Relaxed point defects in ZrLi2O3 (C2/c)

Each is one defect in a periodic cell, named by the atoms that it adds and removes. Nearby atoms may have rearranged, and its site needn't be the most stable one. Unless it was free, the lattice is the bulk crystal's, which may come from another functional.

Zr in place of one O atom (Li32O47Zr17, charge +5, atomic moments summing to 0.4 μB), loosely relaxed in r2SCAN:
96
Lattice="10.7393 0 0.0534 -4.0954 0 9.9844 3.322 -9.0336 5.0189" pbc="T T T"
Li 2.118 -0.609 1.207
Li 7.643 -0.616 1.226
Li 10.363 -2.191 1.299
Li 4.983 -2.217 1.36
O 5.993 -3.861 2.268
O 11.244 -3.774 2.454
O 8.47 -2.209 2.473
O 0.274 -0.655 2.486
O 5.588 -0.717 2.544
O 3.236 -2.477 2.583
Li 4.323 -4.122 2.873
Li 6.728 -2.108 3.62
Zr 6.62 -5.397 3.656
Zr 9.285 -0.736 3.737
Zr 11.896 -5.367 3.754
Li 9.237 -3.786 3.757
Li 1.128 -2.155 3.764
Zr 3.902 -0.875 3.758
Li 3.45 -3.635 4.556
O 4.848 -5 4.716
O 10.128 -5.192 4.941
O 2.145 -0.701 4.914
O 7.539 -0.71 4.901
O 4.578 -8.296 4.997
O 7.338 -6.778 4.991
O 12.698 -6.776 5.011
O 7.352 -3.794 4.972
O -0.643 -2.2 4.952
O 9.913 -8.325 5.096
O 1.8 -3.886 5.125
O 4.557 -2.244 5.202
Li 5.487 -6.783 6.13
Li 8.295 -5.271 6.124
Zr 0.003 -3.684 6.133
Zr 5.751 -3.637 6.116
Li 0.172 -0.61 6.137
Zr 2.861 -8.189 6.185
Li 10.862 -6.952 6.21
Li 8.27 -2.188 6.226
Li 2.749 -2.074 6.243
Zr 8.124 -8.253 6.253
Li 2.539 -5.374 6.28
Li 5.403 -0.697 6.351
O 11.876 -8.317 7.439
O 3.617 -6.663 7.388
O 6.151 -5.189 7.439
O 6.449 -8.418 7.465
O 8.972 -6.804 7.477
O 9.135 -3.852 7.462
O 1.059 -2.321 7.512
O 6.316 -2.262 7.527
O -1.838 -0.694 7.488
O 3.553 -0.659 7.536
O 0.847 -5.18 7.566
Li 4.637 -8.437 8.655
Li 7.167 -6.885 8.724
Li 1.776 -6.85 8.67
Zr 4.606 -5.462 8.711
Zr 9.68 -5.441 8.739
Li -0.966 -2.054 8.713
Zr 7.193 -0.808 8.736
Zr 1.829 -0.638 8.712
Li 9.85 -8.409 8.768
Li 7.092 -3.792 8.78
Li 4.598 -2.046 8.789
Zr 1.633 -3.791 8.864
O 2.776 -5.18 9.848
O 5.358 -6.821 9.926
O 5.259 -3.858 9.928
O 2.678 -2.3 9.887
O 0.103 -0.709 9.887
O 5.473 -0.677 9.932
O 7.908 -8.353 10.037
O 2.509 -8.3 10.016
O 10.693 -6.772 9.977
O 8.103 -5.178 9.969
O -0.052 -3.888 9.983
O -2.653 -2.203 9.979
Li 0.993 -5.438 11.065
Zr 0.742 -8.243 11.187
Zr 6.215 -8.2 11.215
Li 3.47 -6.974 11.214
Li 6.272 -5.212 11.195
Zr -1.934 -3.657 11.228
Li 8.879 -6.84 11.31
Zr 3.709 -3.671 11.278
O 4.446 -8.33 12.382
O 1.645 -6.768 12.404
O 9.785 -8.345 12.458
O 6.972 -6.755 12.481
O -1.236 -5.242 12.493
O 4.276 -5.2 12.504
Li 2.353 -8.343 13.744
Li 7.934 -8.32 13.686
Li -0.246 -6.703 13.658
Li 5.185 -6.664 13.693

Zr in place of one O atom (Li32O47Zr17, charge -1, atomic moments summing to 0.7 μB), loosely relaxed in r2SCAN:
96
Lattice="10.7393 0 0.0534 -4.0954 0 9.9844 3.322 -9.0336 5.0189" pbc="T T T"
Li 2.26 -0.685 1.202
Li 4.84 -2.322 1.349
Li 10.164 -2.323 1.416
Li 7.308 -0.657 1.488
O 11.142 -3.858 2.469
O 5.724 -3.828 2.508
O 2.989 -2.261 2.501
O 0.168 -0.76 2.549
O 8.363 -2.277 2.601
O 5.551 -0.641 2.603
Li 3.843 -3.824 3.744
Zr 3.832 -0.806 3.743
Li 3.85 -6.693 3.769
Li 9.144 -6.673 3.808
Zr 11.86 -5.387 3.793
Zr 6.471 -5.268 3.849
Li 1.103 -2.196 3.757
Zr 9.208 -0.846 3.814
Li 9.103 -3.864 3.885
Li 6.52 -2.189 3.857
O 4.726 -5.226 4.942
O 2.092 -0.709 4.926
O 7.345 -6.762 4.999
O 12.739 -6.8 5.037
O 10.173 -5.222 4.996
O 1.814 -3.818 4.986
O 7.309 -3.819 5.041
O 4.658 -2.241 4.982
O 7.478 -0.652 4.976
O 4.606 -8.294 5.087
O -0.683 -2.249 5.065
O 9.882 -8.293 5.175
Li 2.771 -2.286 5.849
Li 3.052 -5.271 6.035
Zr 2.824 -8.263 6.238
Li 5.445 -6.836 6.237
Li 5.609 -0.672 6.236
Zr 8.105 -8.187 6.255
Li 10.87 -6.893 6.299
Li 8.068 -5.179 6.3
Zr 0.186 -3.747 6.306
Li 8.2 -2.384 6.259
Li 0.022 -0.664 6.307
Zr 5.433 -3.615 6.355
O 6.408 -8.353 7.476
O 11.845 -8.374 7.484
O 3.683 -6.874 7.483
O 6.294 -5.237 7.484
O 9.13 -3.839 7.502
O 6.614 -2.211 7.494
O 3.506 -0.779 7.53
O -1.686 -0.574 7.478
O 8.877 -6.808 7.583
O 0.664 -5.339 7.599
O 1.015 -2.366 7.618
Zr 3.211 -3.042 8.443
Li 7.384 -3.796 8.539
Li 1.86 -6.696 8.586
Zr 4.565 -5.351 8.645
Zr 7.394 -0.728 8.738
Li 4.457 -8.348 8.762
Li 7.079 -6.761 8.792
Zr 9.667 -5.424 8.798
Li -0.804 -2.243 8.829
Zr 1.797 -0.763 8.822
Li 9.727 -8.368 8.892
Li 5.457 -2.322 8.964
Li 1.208 -4.254 9.087
O 2.727 -5.033 9.773
O -2.659 -2.23 9.946
O 5.597 -0.71 9.89
O 2.506 -8.299 10.021
O 7.984 -5.164 9.977
O -0.023 -0.669 9.962
O 7.867 -8.356 10.093
O 5.341 -6.794 10.074
O 10.55 -6.776 10.085
O -0.267 -3.897 10.086
O 5.08 -3.736 10.096
O 2.427 -2.106 10.341
Zr 0.813 -8.113 11.202
Li 6.145 -5.202 11.168
Zr -1.985 -3.672 11.245
Zr 6.117 -8.25 11.301
Li 8.804 -6.909 11.341
Li 3.555 -6.814 11.303
Zr 3.384 -3.684 11.32
Li 0.507 -5.197 11.485
O 4.377 -8.312 12.473
O 9.831 -8.335 12.478
O 7.014 -6.846 12.536
O 1.567 -6.71 12.476
O -1.239 -5.204 12.534
O 4.096 -5.229 12.559
Li 2.591 -8.256 13.64
Li 7.967 -8.445 13.687

Zr in place of one O atom (Li32O47Zr17, charge -3, atomic moments summing to 0.7 μB), loosely relaxed in r2SCAN:
96
Lattice="10.7393 0 0.0534 -4.0954 0 9.9844 3.322 -9.0336 5.0189" pbc="T T T"
Li 2.269 -0.692 1.199
Li 4.838 -2.328 1.332
Li 10.153 -2.347 1.392
Li 7.305 -0.646 1.516
O 5.698 -3.819 2.515
O 11.153 -3.845 2.459
O 3.006 -2.25 2.489
O 0.186 -0.761 2.538
O 8.379 -2.279 2.606
O 5.569 -0.624 2.608
Li 3.884 -3.818 3.731
Li 3.869 -6.684 3.768
Li 9.139 -6.657 3.81
Zr 11.845 -5.372 3.795
Zr 6.501 -5.241 3.839
Li 1.116 -2.2 3.774
Zr 9.239 -0.882 3.831
Zr 3.853 -0.804 3.754
Li 9.111 -3.863 3.919
Li 6.524 -2.195 3.905
O 4.732 -5.236 4.939
O 1.838 -3.798 4.932
O 4.665 -2.24 4.948
O 2.098 -0.705 4.924
O 2.015 -6.794 4.973
O 7.335 -6.761 5.002
O 10.19 -5.225 4.993
O 7.342 -3.806 5.024
O 7.49 -0.661 4.976
O 4.607 -8.302 5.084
O -0.651 -2.256 5.066
O 9.887 -8.244 5.187
Li 2.848 -2.301 5.83
Li 3.068 -5.269 6.017
Zr 2.817 -8.272 6.235
Li 5.447 -6.836 6.225
Zr 8.092 -8.186 6.268
Li 10.844 -6.889 6.309
Li 8.052 -5.156 6.328
Li 8.224 -2.424 6.271
Li 0.048 -0.712 6.347
Li 5.54 -0.706 6.284
Zr 0.306 -3.775 6.365
Zr 5.419 -3.665 6.384
O 11.857 -8.384 7.485
O 6.381 -8.35 7.482
O 3.683 -6.877 7.458
O 6.377 -5.234 7.516
O 9.167 -3.82 7.528
O 6.59 -2.226 7.516
O 3.516 -0.735 7.534
O -1.693 -0.576 7.485
O 8.855 -6.826 7.6
O 0.609 -5.45 7.596
O 0.963 -2.219 7.571
Zr 3.082 -3.044 8.449
Li 1.878 -6.805 8.575
Zr 4.508 -5.285 8.582
Li 7.333 -3.795 8.585
Li 4.535 -8.32 8.701
Zr 7.387 -0.748 8.738
Li 7.004 -6.705 8.756
Zr 9.625 -5.417 8.799
Li -0.773 -2.239 8.801
Zr 1.8 -0.724 8.829
Li 9.716 -8.365 8.915
Li 5.34 -2.262 8.91
Li 1.225 -4.534 9.122
O 2.718 -5.132 9.89
O -2.644 -2.227 9.949
O 5.583 -0.702 9.881
O 2.492 -8.287 10.015
O 5.346 -6.784 10.04
O 7.957 -5.161 10.005
O -0.034 -0.664 9.972
O 7.882 -8.363 10.103
O 10.527 -6.779 10.104
O -0.238 -3.909 10.081
O 5.084 -3.697 10.072
O 2.428 -2.058 10.372
Li 6.135 -5.179 11.127
Zr 0.809 -8.126 11.207
Li 3.539 -6.736 11.209
Zr -1.963 -3.68 11.246
Zr 6.09 -8.222 11.28
Li 8.797 -6.922 11.343
Zr 3.371 -3.678 11.296
Li 0.523 -5.206 11.502
O 4.371 -8.261 12.464
O 9.819 -8.347 12.486
O 7.027 -6.835 12.517
O 1.548 -6.714 12.494
O -1.225 -5.202 12.53
O 4.116 -5.238 12.56
Li 2.583 -8.239 13.629
Li 7.962 -8.425 13.665

Zr in place of one Li atom (Li31O48Zr17, charge +3), loosely relaxed in r2SCAN:
96
Lattice="10.7393 0 0.0534 -4.0954 0 9.9844 3.322 -9.0336 5.0189" pbc="T T T"
Li 2.167 -0.677 1.253
Li 7.556 -0.676 1.285
O 5.816 -3.824 2.47
O 11.195 -3.821 2.532
O 3.034 -2.254 2.53
O 8.367 -2.253 2.527
O 0.195 -0.684 2.571
O 5.586 -0.678 2.577
Li 4.033 -3.87 3.601
Li 1.07 -2.18 3.649
Zr 6.555 -5.365 3.733
Li 9.213 -3.826 3.741
Li 6.621 -2.192 3.701
Zr 3.894 -0.766 3.685
Li 3.859 -6.698 3.782
Li 9.21 -6.686 3.795
Zr 11.912 -5.361 3.801
Zr 9.199 -0.822 3.803
O 4.855 -5.19 4.948
O 1.99 -6.755 5.032
O 7.365 -6.762 5.036
O 10.153 -5.218 4.978
O 2.156 -0.79 5.004
O 7.459 -0.692 4.979
O 9.894 -8.35 5.104
O 4.543 -8.346 5.078
O 1.838 -3.809 5.146
O 7.287 -3.825 5.062
O 4.574 -2.286 5.097
O 10.023 -2.255 5.068
Li 5.643 -0.661 6.187
Zr 2.811 -8.231 6.266
Zr 8.178 -8.147 6.298
Li 5.458 -6.854 6.252
Li 10.903 -6.856 6.333
Li 2.813 -5.333 6.262
Li 8.175 -5.257 6.297
Zr -0.066 -3.767 6.258
Zr 5.681 -3.766 6.272
Zr 2.808 -2.367 6.266
Li 8.177 -2.246 6.29
Li -0.023 -0.661 6.341
O 3.778 -3.811 7.383
O 1.042 -2.287 7.429
O 6.458 -8.347 7.479
O 11.817 -8.344 7.504
O 3.631 -6.755 7.498
O 9.068 -3.824 7.522
O 6.332 -2.254 7.513
O 3.466 -0.79 7.523
O 8.992 -6.761 7.552
O 0.762 -5.192 7.58
O 6.205 -5.216 7.604
O -1.843 -0.692 7.55
Li 9.935 -8.345 8.741
Li 1.76 -6.7 8.747
Li 4.386 -8.35 8.802
Li 7.15 -6.686 8.79
Zr 4.445 -5.36 8.784
Li 7.144 -3.825 8.842
Li -1.004 -2.192 8.825
Zr 1.725 -0.77 8.835
Zr 7.156 -0.824 8.777
Zr 9.803 -5.364 8.85
Li 1.585 -3.871 8.925
Li 4.543 -2.178 8.883
O 2.734 -5.193 9.929
O 5.277 -6.802 9.994
O 8.09 -5.2 10.028
O -2.751 -2.252 10
O 2.586 -2.254 9.997
O 0.035 -0.676 9.953
O 5.423 -0.683 9.958
O 2.49 -8.35 10.08
O 7.835 -8.356 10.111
O 10.658 -6.777 10.064
O -0.199 -3.822 10.059
O 5.163 -3.82 10.051
Zr 3.441 -3.674 11.249
Zr 0.762 -8.201 11.257
Zr 6.132 -8.123 11.284
Li 3.417 -6.86 11.266
Li 8.846 -6.86 11.302
Li 0.762 -5.212 11.256
Li 6.129 -5.114 11.285
Zr -1.921 -3.675 11.263
Li 0.76 -2.341 11.257
Li 6.132 -2.308 11.283
O 4.427 -8.354 12.454
O 9.772 -8.35 12.488
O 1.604 -6.777 12.504
O 4.172 -5.2 12.539
O 6.986 -6.802 12.574
O -1.212 -5.193 12.583
Li 2.318 -8.344 13.836
Li 7.874 -8.348 13.768

Zr in place of one Li atom (Li31O48Zr17, charge +2, atomic moments summing to 0.8 μB), loosely relaxed in r2SCAN:
96
Lattice="10.7393 0 0.0534 -4.0954 0 9.9844 3.322 -9.0336 5.0189" pbc="T T T"
Li 2.176 -0.674 1.24
Li 7.506 -0.684 1.312
O 5.807 -3.828 2.474
O 11.204 -3.824 2.519
O 8.361 -2.258 2.536
O 3.018 -2.249 2.516
O 0.178 -0.694 2.571
O 5.584 -0.669 2.556
Li 4.047 -3.864 3.565
Li 1.063 -2.175 3.636
Zr 3.863 -0.769 3.703
Li 3.866 -6.69 3.794
Li 9.204 -6.695 3.812
Zr 11.918 -5.361 3.798
Zr 6.554 -5.346 3.78
Li 9.19 -3.83 3.779
Li 6.53 -2.191 3.759
Zr 9.175 -0.831 3.801
O 1.987 -6.759 5.034
O 7.361 -6.774 5.032
O 4.817 -5.19 4.954
O 10.179 -5.207 4.979
O 4.708 -2.24 4.981
O 2.101 -0.72 4.991
O 7.456 -0.682 4.989
O 9.9 -8.352 5.088
O 4.532 -8.35 5.08
O 1.863 -3.801 5.127
O 7.263 -3.842 5.095
O 10.012 -2.265 5.053
Li 5.675 -0.654 6.145
Zr 2.888 -2.358 6.204
Zr 2.806 -8.234 6.269
Zr 8.186 -8.165 6.295
Li 5.473 -6.871 6.281
Li 10.886 -6.851 6.319
Li 2.742 -5.337 6.322
Zr -0.028 -3.739 6.262
Zr 5.563 -3.745 6.289
Li 8.145 -2.298 6.279
Li 0.046 -0.667 6.295
Li 8.078 -5.226 6.371
O 6.454 -8.331 7.446
O 1.044 -2.278 7.421
O 11.806 -8.35 7.505
O 3.621 -6.772 7.519
O 9.006 -6.764 7.548
O 3.696 -3.854 7.479
O 9.091 -3.821 7.526
O 6.31 -2.264 7.533
O 3.481 -0.789 7.503
O 0.785 -5.199 7.568
O 6.229 -5.238 7.614
O -1.845 -0.693 7.552
Li 9.921 -8.345 8.742
Li 4.371 -8.356 8.825
Li 1.782 -6.71 8.764
Li 7.145 -6.677 8.775
Zr 9.829 -5.365 8.848
Zr 4.46 -5.349 8.775
Li 7.156 -3.836 8.814
Li -0.989 -2.19 8.81
Zr 1.732 -0.793 8.812
Zr 7.154 -0.828 8.774
Li 1.682 -3.869 8.855
Li 4.533 -2.183 8.902
O 0.041 -0.688 9.94
O -0.065 -6.779 10.014
O 5.28 -6.783 10.025
O 2.736 -5.216 9.971
O 8.106 -5.206 10.014
O -2.747 -2.254 9.99
O 2.596 -2.255 10.005
O 5.422 -0.685 9.955
O 2.493 -8.355 10.075
O 7.836 -8.345 10.105
O -0.186 -3.823 10.054
O 5.162 -3.818 10.069
Li 0.8 -5.212 11.239
Zr -1.912 -3.681 11.243
Li 0.769 -2.324 11.249
Zr 0.784 -8.196 11.272
Zr 6.125 -8.12 11.278
Li 8.848 -6.862 11.293
Li 3.426 -6.829 11.273
Li 6.122 -5.121 11.288
Zr 3.435 -3.689 11.263
Li 6.124 -2.32 11.286
O 9.776 -8.353 12.484
O 4.427 -8.346 12.465
O 1.605 -6.775 12.521
O 6.996 -6.8 12.57
O -1.206 -5.189 12.573
O 4.168 -5.196 12.569
Li 7.869 -8.353 13.759
Li 2.351 -8.337 13.818
